Relaxed structures: PtSn4 with Bi on 8 of 16 Sn sites

The cell and atoms relaxed within their starting symmetry. The learned potential PET-MAD chose the sites of any additives.

The crystal (Bi8Pt4Sn8), relaxed in r2SCAN:
20
Lattice="6.94 -0.3881 0.1698 2.8317 8.821 0.0601 3.6649 -1.4243 8.532" pbc="T T T"
Bi 7.696 7.542 0.64
Sn 6.124 1.681 0.826
Sn 4.699 8.118 0.919
Pt 1.589 1.775 2.058
Bi 7.641 4.468 2.235
Sn 3.933 3.354 2.252
Pt 3.28 6.121 2.304
Bi 6.772 -0.5 3.535
Bi 3.623 0.324 3.756
Sn 5.551 6.155 3.777
Bi 8.118 2.403 4.911
Sn 5.097 3.008 5.079
Sn 9.465 5.222 5.089
Pt 4.848 5.418 6.354
Bi 7.279 7.032 6.538
Bi 8.071 -0.652 6.559
Pt 3.625 1.161 6.553
Sn 10.119 3.239 7.818
Sn 5.914 1.058 8.021
Bi 7.044 3.937 8.057
